Relaxed structures from a DFT study of O3 adsorbed on Ir(111) precovered with 1.9 (MeCp) per nm²

They can include metastable forms and reference structures, such as a clean host or a free molecule. Learned potentials proposed many of the starting structures, and made any amorphous part.

A slab (C18H21Ir150O3), relaxed in rev-vdW-DF2 with the first 100 atoms held:
192
Lattice="13.643 0 0 -6.8215 11.8152 0 0 0 30" pbc="T T F"
Ir 1.364 0.788 6
Ir 4.093 0.788 6
Ir 6.821 0.788 6
Ir 9.55 0.788 6
Ir 12.279 0.788 6
Ir 0 3.151 6
Ir 2.729 3.151 6
Ir 5.457 3.151 6
Ir 8.186 3.151 6
Ir 10.914 3.151 6
Ir -1.364 5.514 6
Ir 1.364 5.514 6
Ir 4.093 5.514 6
Ir 6.822 5.514 6
Ir 9.55 5.514 6
Ir -2.729 7.877 6
Ir 0 7.877 6
Ir 2.729 7.877 6
Ir 5.457 7.877 6
Ir 8.186 7.877 6
Ir -4.093 10.24 6
Ir -1.364 10.24 6
Ir 1.364 10.24 6
Ir 4.093 10.24 6
Ir 6.822 10.24 6
Ir 0 0 8.228
Ir 2.729 0 8.228
Ir 5.457 0 8.228
Ir 8.186 0 8.228
Ir 10.914 0 8.228
Ir -1.364 2.363 8.228
Ir 1.364 2.363 8.228
Ir 4.093 2.363 8.228
Ir 6.822 2.363 8.228
Ir 9.55 2.363 8.228
Ir -2.729 4.726 8.228
Ir 0 4.726 8.228
Ir 2.729 4.726 8.228
Ir 5.457 4.726 8.228
Ir 8.186 4.726 8.228
Ir -4.093 7.089 8.228
Ir -1.364 7.089 8.228
Ir 1.364 7.089 8.228
Ir 4.093 7.089 8.228
Ir 6.821 7.089 8.228
Ir -5.457 9.452 8.228
Ir -2.729 9.452 8.228
Ir 0 9.452 8.228
Ir 2.729 9.452 8.228
Ir 5.457 9.452 8.228
Ir 0 1.575 10.456
Ir 2.729 1.575 10.456
Ir 5.457 1.575 10.456
Ir 8.186 1.575 10.456
Ir 10.914 1.575 10.456
Ir -1.364 3.938 10.456
Ir 1.364 3.938 10.456
Ir 4.093 3.938 10.456
Ir 6.822 3.938 10.456
Ir 9.55 3.938 10.456
Ir -2.729 6.301 10.456
Ir 0 6.301 10.456
Ir 2.729 6.301 10.456
Ir 5.457 6.301 10.456
Ir 8.186 6.301 10.456
Ir -4.093 8.665 10.456
Ir -1.364 8.665 10.456
Ir 1.364 8.665 10.456
Ir 4.093 8.665 10.456
Ir 6.821 8.665 10.456
Ir -5.457 11.027 10.456
Ir -2.729 11.027 10.456
Ir 0 11.027 10.456
Ir 2.729 11.027 10.456
Ir 5.457 11.027 10.456
Ir 1.364 0.788 12.684
Ir 4.093 0.788 12.684
Ir 6.821 0.788 12.684
Ir 9.55 0.788 12.684
Ir 12.279 0.788 12.684
Ir 0 3.151 12.684
Ir 2.729 3.151 12.684
Ir 5.457 3.151 12.684
Ir 8.186 3.151 12.684
Ir 10.914 3.151 12.684
Ir -1.364 5.514 12.684
Ir 1.364 5.514 12.684
Ir 4.093 5.514 12.684
Ir 6.822 5.514 12.684
Ir 9.55 5.514 12.684
Ir -2.729 7.877 12.684
Ir 0 7.877 12.684
Ir 2.729 7.877 12.684
Ir 5.457 7.877 12.684
Ir 8.186 7.877 12.684
Ir -4.093 10.24 12.684
Ir -1.364 10.24 12.684
Ir 1.364 10.24 12.684
Ir 4.093 10.24 12.684
Ir 6.822 10.24 12.684
Ir 8.186 0.009 14.89
Ir 10.927 0 14.895
Ir 1.386 2.345 14.91
Ir 4.097 2.343 14.937
Ir 6.817 2.364 14.903
Ir 9.533 2.363 14.894
Ir 12.276 2.364 14.866
Ir -2.735 4.742 14.89
Ir -0.001 4.748 14.906
Ir 2.731 4.728 14.884
Ir 5.468 4.718 14.903
Ir 8.161 4.721 14.914
Ir -4.094 7.097 14.892
Ir -1.369 7.089 14.905
Ir 1.351 7.085 14.893
Ir 4.097 7.098 14.899
Ir 6.828 7.111 14.914
Ir -0.008 9.443 14.901
Ir 2.734 9.449 14.897
Ir 5.465 9.454 14.915
Ir -4.058 11.798 14.923
Ir -1.386 11.803 14.938
Ir 6.83 11.788 14.935
Ir -2.722 9.47 14.954
Ir 8.172 9.461 14.96
Ir -0.066 1.635 17.034
Ir -1.383 3.91 17.04
Ir 4.061 3.98 17.047
Ir 5.451 6.292 17.048
Ir 1.392 8.671 17.038
Ir 0.061 11.01 17.036
Ir 2.71 11.041 17.042
Ir 2.676 1.619 17.139
Ir 10.915 1.601 17.057
Ir 1.372 3.952 17.062
Ir 9.565 3.95 17.056
Ir 2.729 6.284 17.061
Ir 8.192 6.309 17.072
Ir -4.139 8.625 17.062
Ir 4.07 8.632 17.133
Ir -5.438 11.098 17.143
Ir 5.466 1.595 17.195
Ir 8.221 1.573 17.152
Ir -2.746 6.271 17.152
Ir -1.345 8.627 17.204
Ir -2.677 10.998 17.195
Ir 5.443 11.053 17.239
Ir 6.827 3.963 17.284
Ir 0.014 6.261 17.306
Ir 6.816 8.651 17.352
O 2.326 1.139 19.027
O -2.584 10.947 18.98
O -5.132 11.691 19.036
C 6.369 1.235 19.224
C 7.734 1.849 19.21
C -2.226 6.574 19.197
C -2.062 8.056 19.233
C 4.484 8.905 19.193
C 5.358 2.247 19.277
C 7.466 3.329 19.273
C 6.048 3.564 19.312
C -0.834 6.014 19.337
C 0.099 7.112 19.326
C -0.666 8.386 19.279
C 4.591 10.386 19.25
C 5.966 10.771 19.323
C 5.89 8.397 19.363
C 6.782 9.522 19.368
H 6.188 0.213 19.565
H -2.839 8.741 19.577
H 3.768 11.018 19.583
H 4.36 2.084 19.686
H -1.247 3.919 19.713
H 8.205 4.006 19.709
H -0.277 9.318 19.691
H 5.579 4.431 19.77
H -2.999 6.136 19.843
H 5.433 6.349 19.804
H 1.093 7.053 19.773
H 3.704 8.429 19.801
H 7.768 9.513 19.836
H 6.325 11.702 19.757
H 9.735 1.71 20.044
H 0.439 4.4 20.025
H 7.155 6.769 20.038
H 8.786 0.2 20.123
C -0.606 4.735 20.09
C 6.125 7.137 20.142
C 8.729 1.295 20.211
H 8.413 1.54 21.242
H -0.863 4.9 21.154
H 5.918 7.332 21.211

A slab (C18H21Ir150O3), relaxed in rev-vdW-DF2 with the first 100 atoms held:
192
Lattice="13.643 0 0 -6.8215 11.8152 0 0 0 30" pbc="T T F"
Ir 1.364 0.788 6
Ir 4.093 0.788 6
Ir 6.821 0.788 6
Ir 9.55 0.788 6
Ir 12.279 0.788 6
Ir 0 3.151 6
Ir 2.729 3.151 6
Ir 5.457 3.151 6
Ir 8.186 3.151 6
Ir 10.914 3.151 6
Ir -1.364 5.514 6
Ir 1.364 5.514 6
Ir 4.093 5.514 6
Ir 6.822 5.514 6
Ir 9.55 5.514 6
Ir -2.729 7.877 6
Ir 0 7.877 6
Ir 2.729 7.877 6
Ir 5.457 7.877 6
Ir 8.186 7.877 6
Ir -4.093 10.24 6
Ir -1.364 10.24 6
Ir 1.364 10.24 6
Ir 4.093 10.24 6
Ir 6.822 10.24 6
Ir 0 0 8.228
Ir 2.729 0 8.228
Ir 5.457 0 8.228
Ir 8.186 0 8.228
Ir 10.914 0 8.228
Ir -1.364 2.363 8.228
Ir 1.364 2.363 8.228
Ir 4.093 2.363 8.228
Ir 6.822 2.363 8.228
Ir 9.55 2.363 8.228
Ir -2.729 4.726 8.228
Ir 0 4.726 8.228
Ir 2.729 4.726 8.228
Ir 5.457 4.726 8.228
Ir 8.186 4.726 8.228
Ir -4.093 7.089 8.228
Ir -1.364 7.089 8.228
Ir 1.364 7.089 8.228
Ir 4.093 7.089 8.228
Ir 6.821 7.089 8.228
Ir -5.457 9.452 8.228
Ir -2.729 9.452 8.228
Ir 0 9.452 8.228
Ir 2.729 9.452 8.228
Ir 5.457 9.452 8.228
Ir 0 1.575 10.456
Ir 2.729 1.575 10.456
Ir 5.457 1.575 10.456
Ir 8.186 1.575 10.456
Ir 10.914 1.575 10.456
Ir -1.364 3.938 10.456
Ir 1.364 3.938 10.456
Ir 4.093 3.938 10.456
Ir 6.822 3.938 10.456
Ir 9.55 3.938 10.456
Ir -2.729 6.301 10.456
Ir 0 6.301 10.456
Ir 2.729 6.301 10.456
Ir 5.457 6.301 10.456
Ir 8.186 6.301 10.456
Ir -4.093 8.665 10.456
Ir -1.364 8.665 10.456
Ir 1.364 8.665 10.456
Ir 4.093 8.665 10.456
Ir 6.821 8.665 10.456
Ir -5.457 11.027 10.456
Ir -2.729 11.027 10.456
Ir 0 11.027 10.456
Ir 2.729 11.027 10.456
Ir 5.457 11.027 10.456
Ir 1.364 0.788 12.684
Ir 4.093 0.788 12.684
Ir 6.821 0.788 12.684
Ir 9.55 0.788 12.684
Ir 12.279 0.788 12.684
Ir 0 3.151 12.684
Ir 2.729 3.151 12.684
Ir 5.457 3.151 12.684
Ir 8.186 3.151 12.684
Ir 10.914 3.151 12.684
Ir -1.364 5.514 12.684
Ir 1.364 5.514 12.684
Ir 4.093 5.514 12.684
Ir 6.822 5.514 12.684
Ir 9.55 5.514 12.684
Ir -2.729 7.877 12.684
Ir 0 7.877 12.684
Ir 2.729 7.877 12.684
Ir 5.457 7.877 12.684
Ir 8.186 7.877 12.684
Ir -4.093 10.24 12.684
Ir -1.364 10.24 12.684
Ir 1.364 10.24 12.684
Ir 4.093 10.24 12.684
Ir 6.822 10.24 12.684
Ir 5.457 0.002 14.848
Ir 13.639 0.002 14.844
Ir -1.355 2.377 14.919
Ir 1.385 2.361 14.946
Ir 6.806 2.381 14.92
Ir 9.551 2.357 14.864
Ir -2.704 4.717 14.899
Ir -0.001 4.728 14.9
Ir 2.733 4.723 14.929
Ir 5.454 4.723 14.906
Ir 8.171 4.716 14.901
Ir -1.337 7.074 14.896
Ir 1.362 7.088 14.924
Ir 4.094 7.094 14.918
Ir 6.806 7.081 14.883
Ir 9.55 7.083 14.893
Ir 2.729 9.449 14.907
Ir 5.433 9.444 14.922
Ir -5.463 9.46 14.891
Ir -2.725 9.458 14.891
Ir 0.013 9.451 14.908
Ir 1.372 11.802 14.927
Ir 4.083 11.794 14.92
Ir 2.729 0.025 14.956
Ir 4.075 2.372 14.967
Ir -2.755 6.318 17.036
Ir 2.731 6.311 17.031
Ir 8.226 6.318 17.047
Ir -0.033 1.537 17.067
Ir 5.484 1.536 17.061
Ir 8.221 1.607 17.054
Ir 10.875 1.602 17.057
Ir 9.548 3.93 17.052
Ir 1.341 3.96 17.1
Ir 5.482 6.324 17.122
Ir -1.38 8.641 17.053
Ir 6.844 8.63 17.056
Ir -4.101 8.663 17.064
Ir 1.343 8.681 17.126
Ir -5.447 10.964 17.146
Ir -2.738 10.967 17.135
Ir -0.023 11.025 17.09
Ir 5.478 11.033 17.061
Ir 2.712 1.59 17.229
Ir -1.403 3.915 17.299
Ir 6.872 3.935 17.293
Ir 4.117 3.965 17.255
Ir -0.021 6.315 17.285
Ir 4.106 8.677 17.284
Ir 2.719 11.073 17.305
O -6.789 11.794 18.443
O -1.391 11.796 18.449
O 2.663 1.473 19.011
C 0.881 4.189 19.169
C 5.503 5.799 19.179
C 1.822 8.969 19.183
C 4.795 3.518 19.312
C -0.493 3.617 19.279
C 4.331 4.872 19.266
C 6.696 4.906 19.272
C 0.681 5.667 19.269
C -0.725 5.964 19.327
C 3.202 8.395 19.267
C 4.166 9.46 19.323
C 2.023 10.446 19.29
C 6.289 3.527 19.366
C -1.474 4.667 19.373
C 3.424 10.761 19.378
H -0.653 2.614 19.679
H 4.209 2.679 19.701
H 3.374 5.184 19.685
H 7.647 5.273 19.665
H 1.442 6.326 19.684
H 3.386 7.406 19.687
H 1.246 11.093 19.702
H 1.666 3.704 19.763
H 5.508 6.695 19.812
H -1.145 6.864 19.781
H 1.041 8.534 19.821
H 5.161 9.372 19.766
H 11.822 0.346 19.886
H 6.72 1.469 19.883
H 10.166 5.321 19.867
H 10.161 0.994 20.045
H 8.112 2.585 20.035
H 10.439 3.567 20.05
C 10.789 0.101 20.173
C 7.025 2.487 20.166
C 10.899 4.558 20.171
H 6.79 2.624 21.238
H -2.515 4.709 21.242
H 3.97 11.645 21.245

A slab (C18H21Ir150O3), relaxed in rev-vdW-DF2 with the first 100 atoms held:
192
Lattice="13.643 0 0 -6.8215 11.8152 0 0 0 30" pbc="T T F"
Ir 1.364 0.788 6
Ir 4.093 0.788 6
Ir 6.821 0.788 6
Ir 9.55 0.788 6
Ir 12.279 0.788 6
Ir 0 3.151 6
Ir 2.729 3.151 6
Ir 5.457 3.151 6
Ir 8.186 3.151 6
Ir 10.914 3.151 6
Ir -1.364 5.514 6
Ir 1.364 5.514 6
Ir 4.093 5.514 6
Ir 6.822 5.514 6
Ir 9.55 5.514 6
Ir -2.729 7.877 6
Ir 0 7.877 6
Ir 2.729 7.877 6
Ir 5.457 7.877 6
Ir 8.186 7.877 6
Ir -4.093 10.24 6
Ir -1.364 10.24 6
Ir 1.364 10.24 6
Ir 4.093 10.24 6
Ir 6.822 10.24 6
Ir 0 0 8.228
Ir 2.729 0 8.228
Ir 5.457 0 8.228
Ir 8.186 0 8.228
Ir 10.914 0 8.228
Ir -1.364 2.363 8.228
Ir 1.364 2.363 8.228
Ir 4.093 2.363 8.228
Ir 6.822 2.363 8.228
Ir 9.55 2.363 8.228
Ir -2.729 4.726 8.228
Ir 0 4.726 8.228
Ir 2.729 4.726 8.228
Ir 5.457 4.726 8.228
Ir 8.186 4.726 8.228
Ir -4.093 7.089 8.228
Ir -1.364 7.089 8.228
Ir 1.364 7.089 8.228
Ir 4.093 7.089 8.228
Ir 6.821 7.089 8.228
Ir -5.457 9.452 8.228
Ir -2.729 9.452 8.228
Ir 0 9.452 8.228
Ir 2.729 9.452 8.228
Ir 5.457 9.452 8.228
Ir 0 1.575 10.456
Ir 2.729 1.575 10.456
Ir 5.457 1.575 10.456
Ir 8.186 1.575 10.456
Ir 10.914 1.575 10.456
Ir -1.364 3.938 10.456
Ir 1.364 3.938 10.456
Ir 4.093 3.938 10.456
Ir 6.822 3.938 10.456
Ir 9.55 3.938 10.456
Ir -2.729 6.301 10.456
Ir 0 6.301 10.456
Ir 2.729 6.301 10.456
Ir 5.457 6.301 10.456
Ir 8.186 6.301 10.456
Ir -4.093 8.665 10.456
Ir -1.364 8.665 10.456
Ir 1.364 8.665 10.456
Ir 4.093 8.665 10.456
Ir 6.821 8.665 10.456
Ir -5.457 11.027 10.456
Ir -2.729 11.027 10.456
Ir 0 11.027 10.456
Ir 2.729 11.027 10.456
Ir 5.457 11.027 10.456
Ir 1.364 0.788 12.684
Ir 4.093 0.788 12.684
Ir 6.821 0.788 12.684
Ir 9.55 0.788 12.684
Ir 12.279 0.788 12.684
Ir 0 3.151 12.684
Ir 2.729 3.151 12.684
Ir 5.457 3.151 12.684
Ir 8.186 3.151 12.684
Ir 10.914 3.151 12.684
Ir -1.364 5.514 12.684
Ir 1.364 5.514 12.684
Ir 4.093 5.514 12.684
Ir 6.822 5.514 12.684
Ir 9.55 5.514 12.684
Ir -2.729 7.877 12.684
Ir 0 7.877 12.684
Ir 2.729 7.877 12.684
Ir 5.457 7.877 12.684
Ir 8.186 7.877 12.684
Ir -4.093 10.24 12.684
Ir -1.364 10.24 12.684
Ir 1.364 10.24 12.684
Ir 4.093 10.24 12.684
Ir 6.822 10.24 12.684
Ir -0.001 0.007 14.907
Ir 10.914 0.011 14.907
Ir -1.367 2.367 14.913
Ir 1.353 2.359 14.905
Ir 4.089 2.364 14.891
Ir 6.821 2.363 14.892
Ir 9.568 2.356 14.905
Ir -2.715 4.722 14.911
Ir -0.013 4.723 14.913
Ir 2.721 4.74 14.913
Ir 5.451 4.739 14.898
Ir 8.188 4.728 14.894
Ir -4.097 7.107 14.913
Ir -1.365 7.095 14.903
Ir 1.378 7.082 14.91
Ir 4.088 7.093 14.913
Ir 6.814 7.093 14.897
Ir -5.449 9.444 14.91
Ir -0.009 9.447 14.905
Ir 2.743 9.443 14.908
Ir -2.734 9.453 14.912
Ir 5.444 9.453 14.914
Ir -4.084 11.806 14.902
Ir -1.381 11.809 14.909
Ir 1.366 11.813 14.894
Ir 9.51 3.953 17.045
Ir 1.34 8.685 17.049
Ir -5.478 11.043 17.046
Ir 2.736 1.59 17.064
Ir 5.46 1.601 17.079
Ir 8.165 1.572 17.07
Ir 1.379 3.94 17.06
Ir 4.093 3.902 17.056
Ir 6.825 3.933 17.073
Ir -2.732 6.29 17.053
Ir -0.011 6.311 17.067
Ir 5.483 6.285 17.145
Ir 8.173 6.284 17.07
Ir 6.828 8.675 17.053
Ir 2.704 11.04 17.07
Ir 5.457 11.017 17.059
Ir 0.028 11.05 17.055
Ir 0.025 1.565 17.165
Ir -1.343 8.652 17.154
Ir 10.89 1.559 17.258
Ir -1.365 3.967 17.267
Ir 2.715 6.282 17.265
Ir -4.117 8.647 17.267
Ir 4.095 8.687 17.26
Ir -2.718 11.058 17.26
C -0.472 1.872 19.221
C 5.018 6.563 19.211
C -1.843 8.933 19.212
C 11.79 1.285 19.263
C 10.808 2.333 19.306
C -0.704 3.357 19.262
C 11.529 3.636 19.306
C 3.63 5.991 19.259
C 2.659 7.049 19.312
C 4.802 8.048 19.256
C 3.397 8.343 19.31
C -3.243 8.385 19.26
C -4.199 9.457 19.311
C -2.04 10.423 19.256
C -3.44 10.739 19.308
H 11.627 0.286 19.681
H 9.817 2.226 19.748
H 0.055 4.022 19.682
H -2.552 4.532 19.747
H 3.458 4.989 19.659
H -3.435 7.393 19.678
H 5.563 8.72 19.669
H -1.26 11.073 19.66
H 1.673 6.951 19.767
H 2.996 9.246 19.77
H -5.188 9.383 19.763
H -3.847 11.645 19.754
H 7.017 6.461 20.038
H 0.61 0.225 20.12
H 1.521 1.769 20.062
H 6.144 4.91 20.052
H -0.747 7.27 20.064
H 0.134 8.822 20.089
C 0.528 1.318 20.215
C 6.03 5.996 20.186
C -0.857 8.357 20.208
O 6.708 9.902 21.094
H 0.198 1.539 21.248
H 5.708 6.195 21.225
H -1.203 8.539 21.243
O 4.598 10.621 21.273
O 5.723 10.306 21.881

A slab (C18H21Ir150O3, net moment 0.6 μB), relaxed in rev-vdW-DF2 with the first 100 atoms held:
192
Lattice="13.643 0 0 -6.8215 11.8152 0 0 0 30" pbc="T T F"
Ir 1.364 0.788 6
Ir 4.093 0.788 6
Ir 6.821 0.788 6
Ir 9.55 0.788 6
Ir 12.279 0.788 6
Ir 0 3.151 6
Ir 2.729 3.151 6
Ir 5.457 3.151 6
Ir 8.186 3.151 6
Ir 10.914 3.151 6
Ir -1.364 5.514 6
Ir 1.364 5.514 6
Ir 4.093 5.514 6
Ir 6.822 5.514 6
Ir 9.55 5.514 6
Ir -2.729 7.877 6
Ir 0 7.877 6
Ir 2.729 7.877 6
Ir 5.457 7.877 6
Ir 8.186 7.877 6
Ir -4.093 10.24 6
Ir -1.364 10.24 6
Ir 1.364 10.24 6
Ir 4.093 10.24 6
Ir 6.822 10.24 6
Ir 0 0 8.228
Ir 2.729 0 8.228
Ir 5.457 0 8.228
Ir 8.186 0 8.228
Ir 10.914 0 8.228
Ir -1.364 2.363 8.228
Ir 1.364 2.363 8.228
Ir 4.093 2.363 8.228
Ir 6.822 2.363 8.228
Ir 9.55 2.363 8.228
Ir -2.729 4.726 8.228
Ir 0 4.726 8.228
Ir 2.729 4.726 8.228
Ir 5.457 4.726 8.228
Ir 8.186 4.726 8.228
Ir -4.093 7.089 8.228
Ir -1.364 7.089 8.228
Ir 1.364 7.089 8.228
Ir 4.093 7.089 8.228
Ir 6.821 7.089 8.228
Ir -5.457 9.452 8.228
Ir -2.729 9.452 8.228
Ir 0 9.452 8.228
Ir 2.729 9.452 8.228
Ir 5.457 9.452 8.228
Ir 0 1.575 10.456
Ir 2.729 1.575 10.456
Ir 5.457 1.575 10.456
Ir 8.186 1.575 10.456
Ir 10.914 1.575 10.456
Ir -1.364 3.938 10.456
Ir 1.364 3.938 10.456
Ir 4.093 3.938 10.456
Ir 6.822 3.938 10.456
Ir 9.55 3.938 10.456
Ir -2.729 6.301 10.456
Ir 0 6.301 10.456
Ir 2.729 6.301 10.456
Ir 5.457 6.301 10.456
Ir 8.186 6.301 10.456
Ir -4.093 8.665 10.456
Ir -1.364 8.665 10.456
Ir 1.364 8.665 10.456
Ir 4.093 8.665 10.456
Ir 6.821 8.665 10.456
Ir -5.457 11.027 10.456
Ir -2.729 11.027 10.456
Ir 0 11.027 10.456
Ir 2.729 11.027 10.456
Ir 5.457 11.027 10.456
Ir 1.364 0.788 12.684
Ir 4.093 0.788 12.684
Ir 6.821 0.788 12.684
Ir 9.55 0.788 12.684
Ir 12.279 0.788 12.684
Ir 0 3.151 12.684
Ir 2.729 3.151 12.684
Ir 5.457 3.151 12.684
Ir 8.186 3.151 12.684
Ir 10.914 3.151 12.684
Ir -1.364 5.514 12.684
Ir 1.364 5.514 12.684
Ir 4.093 5.514 12.684
Ir 6.822 5.514 12.684
Ir 9.55 5.514 12.684
Ir -2.729 7.877 12.684
Ir 0 7.877 12.684
Ir 2.729 7.877 12.684
Ir 5.457 7.877 12.684
Ir 8.186 7.877 12.684
Ir -4.093 10.24 12.684
Ir -1.364 10.24 12.684
Ir 1.364 10.24 12.684
Ir 4.093 10.24 12.684
Ir 6.822 10.24 12.684
Ir -0.001 0.007 14.907
Ir 10.914 0.01 14.907
Ir -1.367 2.367 14.912
Ir 1.353 2.359 14.905
Ir 4.089 2.364 14.891
Ir 6.821 2.363 14.892
Ir 9.568 2.356 14.905
Ir -2.715 4.722 14.911
Ir -0.013 4.723 14.913
Ir 2.721 4.741 14.914
Ir 5.451 4.739 14.898
Ir 8.188 4.728 14.894
Ir -4.097 7.107 14.913
Ir -1.365 7.095 14.903
Ir 1.378 7.083 14.91
Ir 4.088 7.093 14.913
Ir 6.814 7.093 14.897
Ir -5.449 9.445 14.91
Ir -0.009 9.447 14.905
Ir 2.743 9.443 14.908
Ir -2.734 9.453 14.912
Ir 5.444 9.453 14.914
Ir -4.084 11.806 14.902
Ir -1.381 11.809 14.909
Ir 1.366 11.813 14.894
Ir 9.51 3.953 17.045
Ir 1.34 8.684 17.05
Ir -5.478 11.043 17.046
Ir 2.737 1.59 17.064
Ir 5.46 1.601 17.079
Ir 8.165 1.572 17.07
Ir 1.379 3.94 17.06
Ir 4.093 3.902 17.056
Ir 6.825 3.932 17.073
Ir -2.732 6.29 17.053
Ir -0.011 6.311 17.067
Ir 5.482 6.284 17.145
Ir 8.174 6.284 17.07
Ir 6.828 8.675 17.053
Ir 2.704 11.04 17.07
Ir 5.457 11.017 17.06
Ir 0.028 11.05 17.055
Ir 0.026 1.566 17.164
Ir -1.344 8.652 17.155
Ir 10.891 1.559 17.256
Ir -1.365 3.967 17.267
Ir 2.715 6.282 17.265
Ir -4.117 8.647 17.266
Ir 4.095 8.687 17.258
Ir -2.717 11.058 17.259
C -0.469 1.874 19.222
C 5.019 6.56 19.211
C -1.844 8.932 19.213
C 11.795 1.283 19.264
C 10.811 2.328 19.305
C -0.704 3.359 19.262
C 11.529 3.634 19.306
C 3.629 5.992 19.259
C 2.661 7.052 19.312
C 4.807 8.046 19.256
C 3.403 8.344 19.309
C -3.245 8.385 19.26
C -4.2 9.458 19.311
C -2.04 10.422 19.256
C -3.44 10.738 19.308
H 11.636 0.283 19.681
H 9.82 2.218 19.749
H 0.054 4.025 19.682
H -2.555 4.528 19.747
H 3.454 4.991 19.66
H -3.438 7.394 19.678
H 5.569 8.718 19.665
H -1.26 11.072 19.661
H 1.675 6.958 19.767
H 3.007 9.249 19.772
H -5.19 9.385 19.762
H -3.848 11.645 19.753
H 7.017 6.452 20.039
H 0.611 0.228 20.127
H 1.527 1.77 20.056
H 6.139 4.903 20.051
H -0.75 7.268 20.063
H 0.132 8.819 20.09
C 0.533 1.322 20.214
C 6.029 5.99 20.186
C -0.859 8.355 20.209
O 6.726 9.912 21.033
H 0.207 1.549 21.247
H 5.707 6.189 21.224
H -1.205 8.536 21.243
O 4.607 10.617 21.238
O 5.739 10.296 21.837
